Relaxed point defects in Hg2CdZnS4 (I-42m)

Each is one defect in a periodic cell, named by the atoms that it adds and removes. Nearby atoms may have rearranged, and its site needn't be the most stable one. Unless it was free, the lattice is the bulk crystal's, which may come from another functional.

One Cd vacancy (Cd7Hg16S32Zn8), relaxed in r2SCAN:
63
Lattice="-11.5641 0 0 0 -11.5641 0 17.3462 17.3462 11.5127" pbc="T T T"
Cd -5.603 -5.782 0
Cd -0.238 -5.782 0
Cd -5.916 0 0
Zn -8.679 -2.9 0.061
Zn -2.971 -2.657 0.176
S -1.629 0.811 0.674
S 1.47 -1.483 1.172
S -4.118 -7.438 1.308
S 1.491 -7.23 1.26
S -7.267 -4.314 1.307
S -1.567 -4.124 1.371
S -7.357 1.592 1.376
S -4.506 -1.532 1.455
Hg 2.892 -0.184 2.696
Hg -2.854 -5.766 2.815
Hg 0.155 -2.749 2.833
Hg -2.937 0.02 2.77
Hg 2.878 -5.705 2.876
Hg -5.767 2.916 2.854
Hg -5.917 -2.982 3.029
Hg 0.529 3.073 3.114
S -4.431 -4.501 4.412
S 1.351 -4.396 4.435
S -1.378 -1.329 4.364
S -4.375 1.373 4.392
S -1.285 4.412 4.351
S 4.395 4.408 4.39
S 4.37 -1.331 4.469
S 1.446 1.262 4.453
Cd -2.903 -2.885 5.674
Zn 5.804 0.01 5.741
Cd -2.829 2.928 5.706
Zn -0.074 0.017 5.751
Cd 2.953 2.854 5.807
Zn 0.022 5.773 5.772
Zn 5.708 5.765 5.762
Cd 2.879 8.667 5.838
S 10.153 7.113 7.043
S 10.177 1.374 7.123
S 1.407 4.409 7.121
S 7.228 4.52 7.06
S 4.404 7.112 7.149
S 7.133 10.178 7.078
S 1.351 10.283 7.101
S 4.497 1.37 7.162
Hg 6.311 2.709 8.399
Hg 11.429 8.764 8.483
Hg 8.66 11.487 8.637
Hg 11.579 2.866 8.659
Hg 2.845 5.762 8.743
Hg 5.937 8.531 8.68
Hg 2.928 11.548 8.698
Hg 8.674 5.966 8.817
S 9.989 4.19 10.137
S 12.84 7.314 10.058
S 4.215 9.906 10.142
S 10.079 10.096 10.206
S 13.229 13.22 10.205
S 7.253 7.265 10.341
S 7.273 13.013 10.252
S 15.717 4.971 10.839
Zn 14.375 8.439 11.337
Zn 8.667 8.682 11.452
